Relaxed structures from a DFT study of the aqueous cleavage of the Si-H bond of SiH(GeH3)F-H (a cluster model of SiGe) by OH⁻; 3 further explicit waters

They can include metastable forms and fragments. Learned potentials proposed many of the starting structures.

The reactants' complex (1 F, 1 Ge, 12 H, 4 O and 1 Si atoms, charge -1, singlet), relaxed in B3LYP-D4 in a continuum of water:
19
pbc="F F F"
F 0.645 -0.118 2.09
Si -0.021 1.317 1.643
Ge 1.279 2.286 -0.11
H -1.415 1.016 1.248
O -1.778 0.396 -1.89
O -1.217 -2.443 1.662
O -0.947 -1.857 -0.872
O 1.656 -1.626 -0.897
H -0.012 2.157 2.865
H 0.73 3.696 -0.4
H 2.751 2.402 0.328
H 1.202 1.448 -1.399
H -0.976 0.931 -1.985
H -1.454 -0.487 -1.5
H -0.566 -1.859 2.078
H -1.132 -2.235 0.671
H -1.208 -2.592 -1.446
H 1.821 -0.714 -1.178
H 0.642 -1.718 -0.91

The products' complex (1 F, 1 Ge, 12 H, 4 O and 1 Si atoms, charge -1, singlet), relaxed in B3LYP-D4 in a continuum of water:
19
pbc="F F F"
F 1.863 -0.252 -2.851
Si 1.004 -0.593 -1.479
Ge 2.681 -1.041 0.179
H -0.881 -2.073 1.179
O 0.052 0.611 -1.08
O -2.57 0.442 -1.152
O 0.21 1.636 1.35
O -2.605 1.501 1.455
H 0.28 -1.839 -1.865
H 3.532 -2.293 -0.143
H 2.049 -1.273 1.572
H 3.663 0.144 0.328
H 0.192 1.243 0.424
H -2.882 1.052 -1.836
H -1.565 0.502 -1.184
H -1.629 1.581 1.539
H 0.631 0.955 1.896
H -1.308 -1.446 1.122
H -2.716 1.144 0.545

An intermediate (1 F, 1 Ge, 12 H, 4 O and 1 Si atoms, charge -1, singlet), relaxed in B3LYP-D4 in a continuum of water:
19
pbc="F F F"
F -1.184 -1.981 1.094
Si 0.298 -0.908 1.351
Ge 0.921 -1.461 -0.91
H -0.656 0.185 1.668
O 1.649 0.266 1.599
O -2.932 -0.543 -0.472
O -1.499 1.824 -1.05
O 1.114 2.177 -0.219
H 0.74 -1.845 2.422
H 0.828 -2.982 -1.211
H 0.02 -0.786 -1.976
H 2.373 -1.046 -1.278
H 2.535 -0.107 1.48
H -2.409 0.268 -0.654
H -2.347 -1.092 0.091
H 1.382 1.495 0.458
H -1.968 2.587 -0.68
H 1.7 2.022 -0.975
H -0.565 1.929 -0.737

An intermediate (1 F, 1 Ge, 12 H, 4 O and 1 Si atoms, charge -1, singlet), relaxed in B3LYP-D4 in a continuum of water:
19
pbc="F F F"
F 1.287 -1.908 1.771
Si -0.233 -1.783 1.165
Ge -1.235 0.097 2.253
H 0.271 0.367 -1.501
O 1.941 -0.217 -3.316
O -0.164 -1.678 -0.452
O -1.942 1.588 -1.314
O 1.958 1.337 0.137
H -0.876 -3.071 1.516
H -0.369 1.367 2.134
H -2.616 0.399 1.634
H -1.439 -0.203 3.753
H 2.777 -0.343 -2.842
H 0.033 -0.758 -0.918
H 1.287 0.005 -2.597
H -1.076 1.098 -1.373
H -2.343 1.261 -0.494
H 1.291 0.971 -0.505
H 1.447 1.472 0.949
